Relaxed surfaces of SnPt2Mg2O10H4 (R-3)

Miller indices refer to the conventional cell with roughly a = 30.0 Å, c = 3.1 Å. A slab's termination, or an adsorbate's site, needn't be the most stable one. Unless it was free, the lattice is the bulk crystal's, which may come from another functional.

A (11-20) slab (12 H, 6 Mg, 30 O, 6 Pt and 3 Sn atoms), relaxed in r2SCAN with the first 22 atoms held:
57
Lattice="3.1468 0 0 1.0489 17.2231 0 0 0 30.338" pbc="T T F"
O 1.552 13.139 11.906
O 3.076 11.021 12.383
O 2.643 5.597 12.78
Sn 1.049 4.306 13.27
Sn 3.147 12.917 13.27
O 2.601 3.014 13.759
O 3.218 14.814 14.156
O 1.594 12.695 14.633
O 0.978 4.487 15.355
Pt 1.653 14.535 15.434
H 1.759 17.141 15.684
Pt 2.543 3.24 15.752
O 0.963 2.019 16.111
O 1.728 16.39 16.298
O 3.233 14.235 16.671
Mg 3.332 16.042 17.625
O 2.468 3.419 17.791
H 2.437 4.327 18.135
Mg 0.864 2.096 18.154
H 3.486 12.815 18.277
O 2.396 0.727 18.422
O 1.8 15.59 18.945
H 1.474 10.859 6.936
H 2.475 8.425 7.239
O 1.492 10.131 7.557
O 2.717 7.755 7.897
Mg 1.128 6.748 8.474
H 2.669 4.326 8.552
O 2.673 5.269 8.741
Mg 3.062 9.948 8.789
O 3.08 11.642 9.876
O 1.479 9.472 10.163
O 1.08 6.644 10.477
Pt 2.652 5.423 10.799
H 1.423 8.76 10.814
Pt 1.509 11.313 11.088
O 1.076 4.165 11.167
O 3.609 12.994 19.223
H 2.333 0.367 19.31
O 2.088 10.373 19.393
O 0.574 7.557 19.673
H 1.58 16.092 19.736
O 2.185 5.046 19.958
Pt 3.655 11.332 20.329
Mg 2.054 14.048 20.272
O 0.723 2.321 20.364
H 0.699 1.377 20.544
Sn 2.132 8.689 20.555
Pt 0.609 5.974 20.841
Mg 2.271 3.393 21.034
O 2.079 12.202 21.222
O 3.624 14.901 21.227
O 3.696 9.634 21.49
O 2.177 6.902 21.73
O 0.662 4.283 22.115
H 3.605 14.782 22.177
H 0.652 4.669 22.995

A (11-20) slab (24 H, 12 Mg, 60 O, 12 Pt and 6 Sn atoms), relaxed in r2SCAN with the first 36 atoms held:
114
Lattice="3.1468 0 0 1.0489 17.2231 0 0 0 45.2537" pbc="T T F"
O 1.8 15.59 18.945
O 3.517 12.971 19.234
H 1.79 16.466 19.342
H 2.406 0.821 19.379
O 2.027 10.328 19.528
O 0.545 7.542 19.853
O 0.751 2.36 20.204
O 2.184 5.007 20.168
Mg 1.913 13.946 20.199
Pt 3.592 11.295 20.409
Sn 2.098 8.612 20.727
H 3.455 15.645 20.691
H 0.741 1.578 20.764
Pt 0.604 5.928 21.046
Mg 2.283 3.277 21.256
O 2.012 12.216 21.287
O 3.445 14.863 21.251
O 3.65 9.681 21.601
O 2.169 6.896 21.927
H 2.406 0.757 22.112
H 1.79 16.402 22.076
O 0.679 4.252 22.22
O 2.396 1.633 22.51
O 1.8 16.496 23.033
H 0.71 4.408 23.178
H 1.759 12.897 23.32
Mg 3.332 15.127 23.301
O 1.728 13.804 23.664
Mg 0.864 1.181 23.829
O 0.963 2.988 24.784
O 2.468 0.833 25.157
O 3.233 15.204 25.344
Pt 1.653 13.983 25.702
H 2.437 0.082 25.77
Pt 2.543 2.689 26.021
O 3.218 12.737 26.099
H 1.543 10.925 6.82
H 2.43 8.501 7.241
O 1.566 10.239 7.485
O 2.692 7.844 7.905
Mg 1.093 6.858 8.54
H 2.598 4.458 8.718
Mg 3.138 10.06 8.71
O 2.611 5.408 8.861
O 3.186 11.748 9.823
O 1.567 9.58 10.081
O 0.995 6.85 10.551
H 1.478 8.862 10.725
Pt 2.565 5.635 10.916
Pt 1.615 11.394 11.027
O 0.987 4.386 11.289
O 1.653 13.199 11.92
O 3.195 11.057 12.308
O 2.53 5.832 12.903
Sn 3.238 12.911 13.254
Sn 0.942 4.527 13.39
O 2.504 3.224 13.808
O 3.283 14.802 14.176
O 1.679 12.684 14.634
Pt 1.714 14.512 15.445
O 0.899 4.627 15.471
H 1.774 17.109 15.662
Pt 2.467 3.359 15.818
O 0.89 2.127 16.12
O 1.76 16.384 16.303
O 3.292 14.216 16.687
Mg 3.351 16.03 17.622
O 2.422 3.443 17.851
Mg 0.831 2.097 18.164
H 2.382 4.331 18.249
H 3.493 12.828 18.273
O 2.378 0.731 18.42
O 2.602 4.527 26.814
O 0.978 2.411 27.298
O 1.593 14.21 27.698
Sn 1.051 4.313 28.183
Sn 3.145 12.923 28.184
O 1.55 11.63 28.683
O 1.124 6.216 29.044
O 2.645 4.096 29.541
Pt 2.705 5.947 30.328
O 3.072 13.101 30.274
H 2.811 8.532 30.521
Pt 1.49 11.854 30.67
O 3.057 10.638 31.027
O 2.782 7.808 31.163
O 1.139 5.664 31.563
Mg 1.252 7.476 32.532
O 1.412 12.043 32.721
H 1.372 12.972 33
Mg 2.939 10.671 33.056
H 1.469 4.433 33.158
O 1.34 9.419 33.358
O 2.87 7.066 33.773
O 1.547 4.554 34.121
H 1.293 9.057 34.246
O 3.162 1.915 34.254
O 2.688 16.312 34.521
H 2.675 7.591 34.556
O 1.147 13.793 34.814
Pt 1.583 2.865 35.193
Mg 3.126 5.57 35.167
O 2.827 11.01 35.282
Sn 0.053 0.214 35.401
H 2.811 10.088 35.551
Pt 2.718 14.724 35.691
Mg 1.23 12.128 35.874
O 3.155 3.727 36.099
O 1.547 6.487 36.082
O 1.618 1.165 36.336
O 1.141 15.658 36.578
H 1.528 6.432 37.039
O 2.766 13.039 36.959
H 2.754 13.423 37.84

A (6-4-21) slab (48 H, 24 Mg, 120 O, 24 Pt and 12 Sn atoms), relaxed in r2SCAN:
228
Lattice="17.3504 0 0 7.5338 17.6152 0 0 0 26.0149" pbc="T T F"
H 1.711 1.203 6.582
H 10.174 15.884 6.627
H 12.05 13.079 7.162
O 1.968 1.423 7.478
O 11.223 13.004 7.645
O 10.109 15.994 7.576
O 17.119 16.653 7.655
O 2.907 4.381 7.784
O 12.543 10.353 7.923
H 16.692 1.618 8.037
Mg 18.699 3.182 8.216
O 14.068 7.496 8.244
O 14.832 4.762 8.263
Mg 3.174 0.106 8.385
O 6.839 0.83 8.4
H 17.343 5.629 8.393
O 4.332 6.788 8.421
Pt 18.768 16.241 8.522
O 16.795 2.37 8.623
H 4.369 2.597 8.737
Pt 2.56 5.959 8.697
O 5.702 9.78 8.718
Mg 10.151 14.353 8.729
H 8.396 15.837 8.727
O 18.006 5.104 8.858
Pt 11.281 11.458 8.919
O 20.628 15.603 8.851
Sn 4.096 8.614 9.133
Sn 12.818 8.764 9.115
O 7 12.475 9.109
H 20.791 14.686 9.145
Sn 15.958 17.52 9.054
O 12.1 0.287 9.156
O 12.36 16.91 9.24
O 4.123 1.814 9.253
O 19.45 7.931 9.302
Pt 13.909 5.911 9.39
H 7.831 12.037 9.362
Mg 15.18 3.213 9.466
Pt 5.287 11.509 9.481
O 8.313 15.222 9.469
O 20.83 10.669 9.639
H 1.279 0.455 9.685
O 9.811 12.596 9.773
Mg 6.62 14.308 9.877
H 12.153 16.178 9.873
Mg 21.384 17.125 9.942
O 9.477 1.437 10.017
O 11.145 9.804 10.024
O 22.13 13.436 10.047
H 23.924 16.697 9.998
O 2.077 0.159 10.139
Pt 5.721 0.868 10.067
H 17.964 2.523 10.113
O 17.638 16.488 10.1
O 1.451 2.984 10.288
O 12.439 7.057 10.306
O 23.136 16.238 10.307
O 14.584 1.391 10.365
O 11.007 14.946 10.383
H 15.487 1.09 10.523
O 13.653 4.185 10.529
O 12.199 12.164 10.497
H 12.728 3.909 10.577
O 2.556 5.887 10.686
O 14.844 17.527 10.848
Pt 11.035 0.523 10.866
O 6.556 2.523 10.926
Mg 18.098 4.842 10.892
O 13.692 9.34 10.927
Mg 2.941 1.848 11.001
O 14.798 6.596 11.03
H 16.826 7.27 11.045
O 16.252 3.947 11.112
O 3.902 8.48 11.221
Mg 9.492 15.977 11.172
Pt 19.393 7.699 11.311
H 3.964 4.385 11.406
O 5.308 11.386 11.436
Pt 10.765 13.268 11.432
O 17.558 6.814 11.488
H 0.451 0.085 11.637
H 16.301 3.143 11.636
O 20.254 17.256 11.637
Sn 8.229 1.589 11.722
O 11.839 2.178 11.658
Sn 20.721 10.452 11.674
O 4.624 1.012 11.784
Sn 12.082 10.401 11.766
O 3.777 3.561 11.881
O 18.862 9.584 11.92
O 6.666 14.133 11.892
Pt 13.407 7.649 11.996
Pt 22.177 13.262 12.067
Mg 14.692 4.859 12.176
H 20.149 16.449 12.166
O 7.917 16.961 12.249
Mg 13.62 1.425 12.341
H 1.109 2.256 12.303
O 20.353 12.429 12.255
H 7.434 13.718 12.331
O 9.338 14.308 12.373
Mg 23.459 16.081 12.438
O 9.933 0.677 12.535
Pt 5.43 2.646 12.632
O 9.174 3.251 12.582
O 10.583 11.539 12.592
O 21.677 15.102 12.677
O 1.818 1.859 12.819
H 11.455 16.967 12.807
H 16.031 0.765 12.872
O 11.952 8.69 12.927
O 10.542 16.656 12.918
O 15.188 0.336 13.048
O 18.371 4.65 12.967
H 17.528 4.221 13.143
O 13.201 5.944 13.097
O 11.791 13.91 13.088
O 14.391 3.126 13.196
H 12.287 5.633 13.208
O 19.416 7.499 13.338
O 7.035 1.734 13.433
Pt 10.779 2.339 13.383
O 13.159 11.062 13.423
O 6.276 4.309 13.48
Mg 17.635 6.519 13.577
O 14.405 8.292 13.642
H 15.1 2.729 13.712
Mg 2.589 3.56 13.674
H 16.309 8.882 13.684
Mg 1.517 0.127 13.839
O 15.826 5.64 13.766
H 3.593 6.152 13.849
O 20.741 10.172 13.76
Pt 18.916 9.338 13.948
Pt 10.336 14.952 14.019
O 12.432 1.424 14.134
O 17.076 8.468 14.123
O 22.231 13.016 14.095
O 11.585 3.973 14.231
Sn 11.66 12.199 14.249
Sn 7.98 3.396 14.293
Sn 20.372 12.148 14.341
H 17.258 1.843 14.379
O 4.37 2.808 14.357
H 15.758 4.9 14.378
O 3.489 5.344 14.378
O 23.535 15.786 14.527
H 12.245 0.6 14.608
Pt 12.978 9.332 14.583
O 18.435 11.214 14.579
Pt 21.701 14.901 14.704
Mg 14.251 6.624 14.843
O 19.841 14.121 14.794
O 17.308 1.038 14.903
Mg 13.268 3.137 15.014
H 6.917 15.33 14.97
O 8.944 16.004 14.985
Mg 15.461 0.143 15.123
O 9.653 2.462 15.089
Pt 5.174 4.462 15.149
O 10.051 13.261 15.088
O 8.899 5.073 15.167
O 21.187 16.713 15.329
H 3.481 1.076 15.438
O 2.556 0.8 15.486
H 18.073 3.895 15.492
O 11.544 10.436 15.518
O 1.625 3.595 15.65
O 12.735 7.654 15.632
O 14.758 2.002 15.727
O 17.957 6.362 15.708
O 11.304 15.544 15.709
H 15.595 2.462 15.901
Pt 10.488 4.117 15.948
O 14.132 4.826 15.876
O 6.105 6.112 15.915
O 6.732 3.548 15.998
H 17.169 5.903 16.017
O 18.963 9.165 15.968
O 12.598 12.796 15.991
Mg 2.359 5.475 16.073
H 11.589 6.422 16.141
Mg 17.123 8.293 16.138
O 13.931 10.005 16.242
H 14.93 4.531 16.33
O 20.263 11.931 16.376
Mg 1.029 1.772 16.549
O 15.429 7.378 16.546
Pt 18.456 11.092 16.534
Pt 9.833 16.689 16.625
H 15.911 10.563 16.653
O 21.643 14.67 16.713
O 12.086 3.171 16.762
O 11.383 5.691 16.775
O 4.109 4.699 16.859
H 20.302 7.915 16.87
O 16.743 10.125 16.906
Sn 10.925 13.837 16.9
Sn 19.647 13.986 16.882
Sn 7.785 5.08 16.961
Pt 12.462 11.142 17.096
O 3.115 6.997 17.164
O 23.088 17.496 17.157
H 11.84 2.388 17.277
H 15.346 6.763 17.288
Mg 13.592 8.248 17.286
O 18.041 12.82 17.297
Pt 21.183 16.641 17.318
O 16.765 2.615 17.391
Pt 4.975 6.359 17.493
O 9.37 4.155 17.615
Mg 13.035 4.879 17.63
O 19.411 15.813 17.594
H 23.75 16.971 17.622
O 1.377 0.224 17.752
Mg 14.86 1.803 17.799
O 9.675 15.105 17.771
H 16.868 3.367 17.978
O 11.2 12.248 18.092
O 13.302 0.605 18.231
O 6.624 5.948 18.36
O 13.634 6.606 18.439
O 12.52 9.597 18.37
O 14.241 3.562 18.537
H 11.692 9.522 18.853
H 14.498 3.782 19.433
H 13.569 6.717 19.388

A (6-4-21) slab (48 H, 24 Mg, 120 O, 24 Pt and 12 Sn atoms), relaxed in r2SCAN:
228
Lattice="17.3504 0 0 7.5338 17.6152 0 0 0 26.0149" pbc="T T F"
H 1.706 1.204 6.583
H 10.172 15.889 6.628
H 12.051 13.08 7.168
O 1.971 1.43 7.475
O 11.222 13.005 7.647
O 10.108 15.999 7.577
O 17.123 16.728 7.612
O 2.887 4.403 7.759
O 12.534 10.349 7.923
H 16.683 1.628 8.028
Mg 18.693 3.186 8.21
O 14.054 7.492 8.244
O 14.815 4.758 8.264
Mg 3.177 0.112 8.384
O 6.836 0.853 8.396
H 17.335 5.638 8.394
O 4.32 6.8 8.408
Pt 18.772 16.285 8.469
O 16.792 2.382 8.611
H 4.375 2.599 8.734
Pt 19.901 5.971 8.688
O 5.693 9.788 8.709
Mg 10.148 14.357 8.728
H 8.394 15.842 8.729
O 20.627 15.631 8.827
O 17.999 5.114 8.858
Pt 11.276 11.459 8.92
Sn 15.969 17.552 9.035
O 12.107 0.33 9.143
Sn 4.087 8.626 9.125
Sn 12.805 8.761 9.116
O 6.993 12.483 9.104
H 20.77 14.712 9.122
O 12.364 16.916 9.232
O 4.122 1.821 9.252
O 19.442 7.936 9.298
Pt 13.9 5.909 9.391
H 7.823 12.043 9.357
Mg 15.177 3.211 9.469
Pt 5.281 11.517 9.477
O 8.312 15.224 9.469
O 20.823 10.678 9.636
H 1.28 0.457 9.682
O 9.809 12.598 9.774
Mg 6.613 14.317 9.874
H 12.164 16.185 9.865
Mg 21.376 17.139 9.925
O 9.479 1.465 10.011
O 11.136 9.805 10.026
O 22.127 13.44 10.05
H 23.917 16.706 9.997
O 2.077 0.162 10.138
Pt 5.723 0.876 10.064
H 17.967 2.527 10.112
O 17.644 16.514 10.07
O 1.455 2.989 10.279
O 12.431 7.052 10.308
O 23.13 16.245 10.305
O 14.593 1.396 10.37
O 11.007 14.946 10.383
H 15.491 1.087 10.537
O 13.652 4.185 10.533
O 12.197 12.162 10.497
H 12.729 3.901 10.586
O 2.553 5.892 10.675
Pt 11.038 0.54 10.849
O 14.85 17.538 10.834
O 6.554 2.529 10.928
Mg 18.098 4.844 10.892
O 13.683 9.335 10.925
Mg 2.943 1.852 11
O 14.791 6.594 11.029
H 16.824 7.273 11.048
O 16.253 3.948 11.111
O 3.898 8.484 11.211
Mg 9.491 15.98 11.17
Pt 19.389 7.703 11.308
H 3.97 4.385 11.411
O 5.305 11.388 11.432
Pt 10.765 13.27 11.432
O 17.556 6.816 11.49
H 0.451 0.086 11.636
H 16.298 3.143 11.634
O 20.252 17.264 11.622
Sn 8.232 1.595 11.718
O 11.843 2.19 11.657
Sn 20.718 10.456 11.671
O 4.623 1.011 11.782
Sn 12.078 10.4 11.767
O 3.777 3.562 11.884
O 18.86 9.585 11.918
O 6.664 14.136 11.889
Pt 13.401 7.645 11.997
Pt 22.176 13.263 12.068
H 20.136 16.456 12.147
Mg 14.692 4.856 12.18
O 7.914 16.962 12.248
Mg 13.617 1.425 12.339
H 1.104 2.26 12.303
O 20.352 12.431 12.258
H 7.432 13.722 12.329
O 9.34 14.311 12.375
Mg 23.453 16.085 12.434
O 9.936 0.682 12.525
Pt 5.429 2.643 12.635
O 9.172 3.256 12.585
O 10.583 11.541 12.594
O 21.675 15.101 12.682
O 1.814 1.861 12.816
H 11.453 16.978 12.801
H 16.028 0.765 12.876
O 11.949 8.689 12.929
O 10.543 16.659 12.915
O 18.374 4.65 12.963
O 15.185 0.335 13.052
H 17.532 4.22 13.139
O 13.2 5.941 13.1
O 11.794 13.912 13.086
O 14.395 3.124 13.199
H 12.289 5.622 13.214
O 19.418 7.5 13.332
O 7.037 1.73 13.43
Pt 10.78 2.342 13.38
O 13.159 11.059 13.421
O 6.273 4.303 13.49
Mg 17.64 6.516 13.581
O 14.402 8.289 13.64
H 15.105 2.725 13.712
Mg 2.592 3.56 13.676
H 16.311 8.878 13.686
Mg 1.517 0.129 13.835
O 15.828 5.639 13.767
O 20.741 10.17 13.757
H 3.607 6.145 13.868
Pt 18.917 9.337 13.947
Pt 10.342 14.956 14.018
O 12.432 1.423 14.13
O 17.078 8.464 14.126
O 22.234 13.015 14.097
O 11.586 3.975 14.233
Sn 11.665 12.201 14.248
Sn 7.977 3.39 14.297
Sn 20.375 12.144 14.343
H 17.261 1.843 14.381
O 4.366 2.795 14.358
H 15.758 4.899 14.378
O 3.491 5.337 14.393
O 23.537 15.785 14.525
H 12.239 0.601 14.604
Pt 12.978 9.331 14.583
O 18.438 11.213 14.583
Pt 21.704 14.898 14.707
Mg 14.252 6.62 14.845
O 19.845 14.116 14.804
O 17.307 1.037 14.903
Mg 13.266 3.133 15.015
H 6.919 15.328 14.967
O 8.951 16.007 14.986
Mg 15.462 0.142 15.123
O 9.655 2.457 15.087
O 10.059 13.266 15.09
Pt 5.171 4.445 15.166
O 8.892 5.062 15.181
O 21.19 16.708 15.34
H 3.48 1.085 15.429
O 2.557 0.8 15.482
H 18.068 3.898 15.478
O 11.546 10.438 15.518
O 1.616 3.589 15.645
O 12.736 7.655 15.632
O 14.754 1.996 15.735
O 17.963 6.356 15.71
O 11.312 15.549 15.707
H 15.592 2.458 15.903
O 14.132 4.823 15.877
O 6.098 6.086 15.945
O 6.73 3.52 16.004
Pt 10.486 4.11 15.951
H 17.176 5.895 16.018
O 18.967 9.161 15.965
O 12.607 12.796 15.989
Mg 2.367 5.461 16.089
H 11.579 6.415 16.15
Mg 17.13 8.284 16.141
O 13.933 10.002 16.241
H 14.929 4.528 16.333
O 20.27 11.923 16.379
Mg 1.032 1.775 16.546
O 15.431 7.376 16.546
Pt 18.462 11.084 16.538
Pt 9.843 16.691 16.624
H 15.919 10.557 16.658
O 21.651 14.664 16.717
O 12.087 3.164 16.763
O 11.379 5.684 16.783
O 4.102 4.655 16.872
H 20.324 7.888 16.893
O 16.75 10.118 16.911
Sn 10.938 13.84 16.899
Sn 19.655 13.974 16.89
Sn 7.774 5.048 16.98
Pt 12.467 11.142 17.095
O 3.116 6.97 17.188
O 23.095 17.487 17.157
H 11.834 2.387 17.281
H 15.348 6.759 17.286
Mg 13.594 8.244 17.287
O 18.05 12.812 17.306
Pt 21.192 16.63 17.327
O 16.767 2.604 17.404
Pt 4.971 6.315 17.546
O 9.373 4.132 17.619
Mg 13.032 4.873 17.631
O 19.423 15.801 17.607
H 23.758 16.962 17.621
O 1.394 0.227 17.751
Mg 14.866 1.799 17.805
O 9.688 15.109 17.77
H 16.876 3.357 17.987
O 11.209 12.252 18.092
O 13.322 0.582 18.256
O 6.62 5.872 18.403
O 13.635 6.602 18.438
O 12.521 9.596 18.368
O 14.238 3.555 18.54
H 11.692 9.52 18.847
H 14.503 3.782 19.432
H 13.571 6.711 19.387

A (62-81) slab (60 H, 30 Mg, 150 O, 30 Pt and 15 Sn atoms), relaxed in r2SCAN with the first 123 atoms held:
285
Lattice="17.7268 0 0 5.8842 19.2883 0 0 0 27.7667" pbc="T T F"
H 13.074 15.211 11.336
Pt 8.353 1.088 11.473
Sn 9.571 3.925 11.519
Sn 18.435 3.925 11.519
Sn 21.377 13.569 11.519
Mg 13.12 17.552 11.484
Pt 10.789 6.762 11.565
Mg 11.906 9.587 11.554
O 6.533 0.188 11.737
O 15.447 7.771 11.728
H 11.953 11.928 11.702
O 14.984 13.056 11.719
O 11.24 16.719 11.724
O 7.711 2.999 11.787
O 8.988 5.902 11.78
H 13.347 7.281 11.804
O 11.104 11.483 11.786
H 10.805 13.761 11.81
O 10.127 8.639 11.903
Pt 18.416 14.333 11.949
O 7.131 14.596 11.889
Pt 2.134 1.147 12.047
H 17.294 10.713 12.124
O 16.802 5.092 12.17
O 16.419 10.292 12.152
O 8.221 12.195 12.197
H 11.146 15.971 12.321
Mg 15.492 15.002 12.433
O 22.038 15.388 12.359
Mg 9.528 17.716 12.517
O 17.848 7.548 12.647
O 5.3 12.943 12.647
H 16.22 17.627 12.603
O 18.276 2.241 12.755
H 8.062 11.45 12.8
O 18.981 16.134 12.755
Mg 14.754 11.362 12.886
O 19.97 13.689 13.044
Mg 8.789 14.076 12.97
H 13.135 13.106 13.081
O 1.595 4.697 13.232
O 16.061 16.883 13.205
H 6.988 18.364 13.278
O 7.862 18.786 13.25
Pt 16.263 8.642 13.356
O 8.271 1.15 13.499
O 17.15 14.481 13.514
Pt 5.866 14.744 13.454
H 5.051 2.508 13.599
O 9.41 3.887 13.622
O 10.686 6.79 13.615
H 13.477 15.316 13.592
O 13.178 17.594 13.616
O 2.95 2.018 13.675
O 11.864 9.601 13.665
O 13.042 12.358 13.678
O 9.297 16.021 13.684
H 12.329 17.149 13.701
Mg 6.491 0.202 13.848
Pt 7.609 3.027 13.837
Sn 8.826 5.864 13.883
Sn 17.69 5.864 13.883
Pt 10.044 8.701 13.93
Mg 11.161 11.526 13.919
Sn 20.632 15.508 13.883
O 5.788 2.126 14.102
O 8.243 7.841 14.145
O 14.703 9.709 14.092
H 11.208 13.867 14.066
O 14.24 14.995 14.083
O 10.495 18.658 14.088
O 6.967 4.938 14.152
H 12.602 9.22 14.168
O 10.359 13.422 14.15
H 10.06 15.699 14.175
O 9.382 10.577 14.267
Pt 17.671 16.272 14.313
O 6.387 16.535 14.253
Pt 1.39 3.086 14.411
O 16.057 7.03 14.535
O 15.675 12.23 14.516
H 16.549 12.651 14.488
O 7.476 14.133 14.562
O 21.294 17.326 14.723
H 10.402 17.909 14.686
Mg 14.748 16.94 14.797
Mg 2.899 0.366 14.881
H 9.591 0.277 14.967
O 17.104 9.486 15.012
O 4.555 14.882 15.011
O 17.531 4.18 15.119
O 18.237 18.072 15.12
Mg 14.009 13.3 15.25
H 7.317 13.389 15.164
Mg 8.044 16.014 15.334
H 12.39 15.045 15.445
O 19.225 15.628 15.408
H 0.359 1.015 15.643
O 1.233 1.436 15.615
O 18.577 6.636 15.596
O 15.316 18.821 15.569
Pt 15.518 10.58 15.72
Pt 5.121 16.682 15.818
O 7.526 3.089 15.864
O 16.406 16.419 15.878
O 6.549 0.244 15.981
O 2.205 3.957 16.039
H 4.306 4.446 15.963
O 8.665 5.825 15.986
O 9.941 8.728 15.979
O 11.12 11.54 16.029
O 12.297 14.297 16.043
H 12.732 17.255 15.956
O 8.553 17.96 16.048
H 11.584 19.088 16.065
Mg 5.746 2.14 16.212
Pt 6.864 4.965 16.201
Sn 8.082 7.802 16.248
Sn 16.945 7.802 16.248
Sn 19.887 17.446 16.248
Pt 9.299 10.639 16.294
Mg 10.417 13.464 16.283
H 10.463 15.805 16.43
H 18.191 6.169 6.649
O 17.463 6.148 7.272
O 8.551 10.127 7.486
O 1.211 3.464 7.748
O 5.906 11.216 7.702
H 17.922 13.535 7.788
H 11.524 15.354 8.037
O 20.475 11.971 8.123
H 14.48 9.166 8.224
Mg 16.184 7.235 8.261
O 3.022 0.758 8.401
Mg 10.262 10.273 8.447
O 15.307 16.678 8.446
H 16.289 11.037 8.541
O 17.69 12.909 8.48
H 14.204 13.109 8.487
Pt 17.627 4.592 8.625
H 11.146 12.894 8.58
O 12.064 2.917 8.747
O 14.587 8.328 8.688
Pt 7.461 10.804 8.836
O 10.048 17.401 8.781
O 16.7 19.169 8.819
O 13.281 5.655 8.874
O 10.795 12.061 8.908
O 11.8 15.028 8.901
H 12.368 17.915 8.898
Sn 4.541 11.712 9.043
Sn 1.618 1.986 9.085
H 12.507 10.09 9.071
O 14.586 13.744 9.094
Mg 13.772 15.531 9.132
H 14.09 5.225 9.196
O 11.88 9.364 9.172
Pt 14.936 18.342 9.16
Sn 10.479 1.773 9.276
Pt 11.557 4.7 9.295
Mg 12.75 7.549 9.275
O 15.757 11.043 9.34
O 13.061 17.521 9.447
O 8.507 1.049 9.45
O 9.774 3.84 9.477
O 16.079 5.712 9.454
O 10.943 6.635 9.552
Pt 19.294 12.431 9.58
O 7.832 12.607 9.576
Pt 8.838 18.52 9.65
O 17.149 8.281 9.708
H 18.066 8.569 9.746
O 17.58 3.058 9.867
O 9.073 10.307 10.037
Mg 16.226 12.969 9.971
O 5.075 13.503 9.989
Mg 10.365 15.836 10.07
O 18.497 5.596 10.218
O 6.047 11.017 10.339
H 17.049 15.68 10.25
O 1.316 0.345 10.372
O 19.69 14.186 10.38
Mg 15.501 9.46 10.473
H 13.784 11.091 10.611
Mg 9.655 12.215 10.563
H 8.946 9.582 10.668
O 20.824 11.769 10.674
O 16.822 14.945 10.834
O 2.372 2.786 10.875
H 7.801 16.428 10.903
O 8.68 16.834 10.878
Pt 16.963 6.672 10.996
H 14.326 13.271 11.039
O 17.935 12.559 11.106
Pt 6.611 12.803 11.117
O 14.898 18.543 11.142
H 5.822 0.567 11.201
O 13.906 15.684 11.238
O 3.652 0.107 11.29
O 11.462 4.877 11.253
O 12.608 7.666 11.311
O 13.788 10.37 11.254
O 10.062 14.125 11.307
O 10.185 1.923 11.35
O 7.467 9.804 16.417
O 3.865 1.357 16.513
O 5.044 4.061 16.455
O 6.19 6.85 16.514
O 14 11.621 16.477
O 9.631 15.332 16.529
O 13.475 16.89 16.459
H 11.831 11.16 16.566
O 8.639 12.473 16.625
H 9.211 17.744 16.728
Pt 16.925 18.213 16.65
O 23.329 18.457 16.661
Pt 18.417 5.056 16.771
O 15.281 8.941 16.892
O 14.856 14.182 16.889
H 15.736 14.588 16.864
O 6.715 16.071 16.933
H 8.706 2.146 17.098
O 20.44 19.246 17.092
H 3.868 0.637 17.156
Mg 13.882 18.801 17.204
Mg 2.151 2.268 17.294
O 11.605 0.71 17.428
O 16.337 11.383 17.395
O 21.574 16.829 17.387
O 16.883 6.131 17.548
H 6.488 15.336 17.517
O 8.58 1.42 17.73
Mg 13.172 15.18 17.697
O 18.462 17.513 17.777
Mg 7.311 18.047 17.796
O 17.8 8.67 17.9
H 17.313 3.158 18.02
O 18.23 3.446 18.058
Pt 14.699 12.496 18.117
O 6.71 5.092 18.214
O 15.705 18.409 18.191
Pt 21.969 18.585 18.187
O 19.3 6.016 18.312
O 7.878 7.887 18.29
O 9.145 10.678 18.317
O 10.476 13.495 18.32
O 1.896 0.684 18.427
Mg 4.903 4.178 18.492
Pt 6.096 7.028 18.472
Sn 7.174 9.954 18.491
O 5.773 2.363 18.595
H 3.563 6.502 18.571
Pt 8.601 12.674 18.607
Mg 9.765 15.484 18.634
Sn 13.111 0.015 18.723
H 5.146 1.638 18.696
Sn 16.035 9.741 18.682
O 8.951 17.271 18.673
Pt 10.192 0.924 18.931
O 4.372 6.073 18.893
O 6.837 11.847 18.948
H 11.169 13.101 18.868
O 11.737 15.988 18.865
O 12.741 18.955 18.859
O 5.589 8.811 19.02
O 13.489 13.615 18.986
O 3.065 3.399 19.079
Pt 17.752 7.136 19.142
H 1.364 0.69 19.226
H 12.39 18.122 19.187
Mg 7.391 1.454 19.32
O 8.23 14.338 19.321
H 9.333 17.907 19.28
O 5.847 18.106 19.286
O 14.63 10.97 19.366
H 3.173 2.562 19.543
Mg 1.469 4.493 19.505
O 20.789 19.044 19.644
H 12.013 15.662 19.729
O 16.442 8.263 20.019
H 5.615 17.481 19.979
O 11.747 0.511 20.065
O 9.101 1.6 20.28
O 17.916 5.579 20.495
H 17.188 5.559 21.117
